Relaxed point defects in Na2MgTe2 (Ibam)

Each is one defect in a periodic cell, named by the atoms that it adds and removes. Nearby atoms may have rearranged, and its site needn't be the most stable one. Unless it was free, the lattice is the bulk crystal's, which may come from another functional.

One Na vacancy (Mg24Na47Te48, charge -1), relaxed in r2SCAN:
119
Lattice="7.4947 12.4361 -6.6951 11.2421 -6.218 -10.0427 -14.9894 0 -6.6951" pbc="T T T"
Mg 3.754 6.193 -21.767
Te 1.674 1.422 -20.059
Na 1.111 4.492 -20.08
Te 5.439 4.735 -20.073
Te 2.063 7.668 -20.081
Mg -0.089 -0.09 -18.393
Mg 3.766 6.221 -18.407
Mg 11.248 6.212 -18.426
Na 2.566 1.644 -16.762
Na 1.107 7.931 -16.755
Na 8.598 7.924 -16.783
Te -2.082 -4.763 -16.728
Te 1.686 -1.498 -16.746
Te 5.778 1.433 -16.72
Te -1.612 1.551 -16.748
Na 10.156 1.678 -16.707
Na 6.41 4.496 -16.746
Na 13.906 4.539 -16.748
Na -1.049 4.572 -16.741
Te 2.079 4.754 -16.734
Te 9.555 4.755 -16.747
Te -2.044 7.678 -16.741
Te 5.46 7.674 -16.732
Mg -0.098 -0.1 -15.098
Mg 7.503 -0.035 -15.054
Mg -3.737 6.208 -15.067
Mg 3.766 6.216 -15.064
Mg 11.245 6.221 -15.073
Na -4.695 -1.722 -13.77
Na -1.099 -4.521 -13.493
Te 2.05 -4.764 -13.402
Na 6.423 -4.494 -13.39
Na 2.608 -1.68 -13.431
Te 5.754 -1.449 -13.393
Te -5.776 1.44 -13.406
Te 1.652 1.426 -13.431
Te 9.205 1.429 -13.384
Na -2.6 1.688 -13.45
Na 4.781 1.683 -13.406
Na 12.376 1.677 -13.354
Na -6.399 4.512 -13.413
Na 1.097 4.497 -13.403
Na 8.604 4.492 -13.389
Te 5.454 4.745 -13.394
Te -2.047 4.768 -13.374
Te 12.946 4.758 -13.41
Te -5.428 7.687 -13.402
Te 2.059 7.677 -13.403
Te 9.562 7.671 -13.386
Na -1.089 7.903 -13.369
Na 6.424 7.921 -13.416
Na 13.91 7.933 -13.4
Na -4.83 10.778 -13.382
Te -1.68 10.976 -13.396
Te -1.659 -1.477 -13.277
Na 10.294 -1.709 -13.042
Mg -7.456 -0.029 -11.734
Mg 0.019 0.008 -11.68
Mg 7.445 0.022 -11.712
Mg -3.756 6.223 -11.71
Mg 3.757 6.22 -11.733
Mg 11.255 6.202 -11.718
Te 5.44 -4.756 -10.056
Na -10.155 -1.685 -10.069
Na -2.651 -1.685 -10.094
Te 9.094 -1.458 -10.053
Te -9.186 1.44 -10.065
Na 10.268 1.561 -10.055
Na -4.807 1.699 -10.066
Na 2.625 1.713 -10.051
Te -5.459 4.761 -10.052
Te 2.049 4.775 -10.061
Te 5.455 7.685 -10.071
Na -2.661 10.744 -10.073
Te 1.704 10.982 -10.06
Na 8.609 -4.514 -10.023
Na 4.856 -1.68 -10.049
Te -5.788 -1.452 -10.021
Te 1.716 -1.452 -10.002
Te -1.668 1.487 -10.012
Te 5.748 1.492 -10.045
Na -8.62 4.509 -10.02
Na -1.084 4.545 -10.018
Na 6.434 4.523 -10.046
Te 9.584 4.709 -10.041
Te -2.069 7.684 -10.031
Na -6.443 7.898 -10.02
Na 1.074 7.916 -10.041
Na 8.594 7.889 -10.04
Na 4.848 10.757 -10.019
Mg -7.486 0.009 -8.375
Mg 7.46 0.032 -8.384
Mg -3.769 6.213 -8.362
Mg 3.758 6.228 -8.4
Mg 0.005 0.003 -8.347
Na -4.825 -1.686 -6.716
Na 2.66 -1.678 -6.686
Te -1.689 -1.455 -6.683
Te 5.784 -1.447 -6.695
Te -5.785 1.466 -6.699
Te 1.688 1.47 -6.679
Na -10.205 1.68 -6.702
Na -2.636 1.702 -6.675
Na 4.815 1.702 -6.68
Na -6.43 4.516 -6.67
Te -2.059 4.76 -6.715
Te 5.467 4.77 -6.739
Te 2.07 7.704 -6.739
Na 6.421 7.904 -6.664
Te 5.788 10.958 -6.694
Na 1.09 4.547 -6.639
Mg 3.772 6.24 -5.069
Mg -7.485 0.012 -5.033
Mg 0.006 0.004 -5.008
Te 2.096 4.755 -3.474
Te 1.692 -1.476 -3.353
Te -1.681 1.462 -3.331
Na 2.636 1.712 -3.251
Mg 0.012 -0.019 -1.653

One Mg vacancy (Mg23Na48Te48, charge -2), relaxed in r2SCAN:
119
Lattice="7.4947 12.4361 -6.6951 11.2421 -6.218 -10.0427 -14.9894 0 -6.6951" pbc="T T T"
Na 1.418 4.679 -20.508
Te 1.68 1.511 -20.091
Te 5.523 4.688 -19.935
Te 2.019 7.754 -19.937
Mg 3.753 6.204 -18.488
Mg 0.002 0.038 -18.423
Mg 11.237 6.277 -18.413
Te -2.038 -4.677 -16.88
Na -1.008 4.545 -16.934
Na 6.401 4.531 -16.899
Na 1.114 7.939 -16.905
Na 8.489 7.916 -16.916
Na -2.658 -1.705 -16.765
Te 1.713 -1.415 -16.756
Na 2.683 1.72 -16.76
Na 10.134 1.717 -16.751
Na 13.913 4.535 -16.841
Te 5.83 1.437 -16.687
Te -1.69 1.474 -16.723
Te 2.077 4.731 -16.725
Te 9.576 4.779 -16.726
Te -2.056 7.685 -16.737
Te 5.399 7.691 -16.702
Mg 0.005 0 -15.058
Mg -3.74 6.216 -15.077
Mg 3.733 6.204 -15.077
Mg 11.284 6.253 -15.072
Mg 7.515 -0.037 -15.039
Na -1.471 -4.655 -13.796
Na 1.066 4.509 -13.514
Na 8.576 4.521 -13.481
Na 6.395 7.899 -13.493
Te 1.976 -4.75 -13.378
Na -4.826 -1.727 -13.367
Na 2.648 -1.726 -13.384
Te -1.673 -1.475 -13.388
Te 5.801 -1.473 -13.362
Te 1.702 1.445 -13.369
Te 9.205 1.443 -13.374
Te -5.806 1.458 -13.369
Na -2.66 1.679 -13.369
Na 4.832 1.677 -13.38
Na 12.354 1.738 -13.391
Na -6.402 4.544 -13.398
Te 5.435 4.724 -13.405
Te -2.072 4.755 -13.385
Te 12.997 4.791 -13.403
Te -5.419 7.7 -13.409
Te 2.032 7.66 -13.383
Te 9.546 7.666 -13.4
Na -1.102 7.967 -13.423
Te -1.76 11.024 -13.373
Na 10.188 -1.714 -13.342
Na 13.97 7.937 -13.289
Na 6.496 -4.539 -13.221
Na -5.191 10.896 -12.978
Mg -7.513 -0.005 -11.686
Mg 0.008 -0.025 -11.709
Mg 7.499 -0.009 -11.699
Mg -3.752 6.241 -11.721
Mg 3.733 6.181 -11.744
Mg 11.252 6.21 -11.737
Te -1.695 1.454 -10.06
Na -1.083 4.523 -10.078
Na 6.406 4.541 -10.083
Te 9.551 4.75 -10.055
Te 5.434 7.646 -10.099
Na 1.109 7.923 -10.078
Na 8.581 7.915 -10.074
Te 1.656 11 -10.069
Te 5.509 -4.763 -10.048
Na -2.68 -1.717 -10.041
Na 4.859 -1.73 -10.013
Te 1.705 -1.47 -10.028
Te 9.179 -1.472 -10.031
Te -5.816 -1.41 -9.976
Te -9.208 1.49 -10.048
Te 5.811 1.465 -10.032
Na -4.838 1.703 -9.99
Na 2.661 1.676 -10.009
Na 10.157 1.68 -10.012
Na -8.587 4.561 -10.037
Te 2.051 4.732 -10.05
Te -5.443 4.78 -10.039
Te -2.027 7.657 -10.037
Na -6.419 7.958 -10.032
Na -2.675 10.736 -9.992
Na 4.835 10.723 -9.885
Na -10.258 -1.687 -9.835
Na 8.974 -4.667 -9.636
Mg -0.013 -0.009 -8.371
Mg 7.495 -0.006 -8.35
Mg -3.741 6.226 -8.359
Mg 3.746 6.219 -8.4
Mg -7.53 0.043 -8.333
Te 5.719 10.901 -6.853
Na -10.235 1.732 -6.783
Te -1.721 -1.457 -6.716
Te 5.781 -1.434 -6.681
Te -5.823 1.503 -6.668
Te 1.679 1.468 -6.72
Na 1.096 4.54 -6.665
Na -6.405 4.555 -6.678
Te -2.048 4.749 -6.7
Te 5.443 4.778 -6.706
Te 2.034 7.68 -6.746
Na 6.416 7.956 -6.747
Na -4.878 -1.698 -6.644
Na 2.654 -1.697 -6.61
Na -2.67 1.671 -6.609
Na 4.801 1.698 -6.646
Mg 3.761 6.281 -5.052
Mg -0.011 -0.005 -5.026
Mg -7.547 0.054 -5.01
Te 1.65 -1.481 -3.381
Te -1.66 1.484 -3.381
Te 2.074 4.819 -3.388
Na 2.603 1.71 -3.179
Mg -0.018 -0.013 -1.607
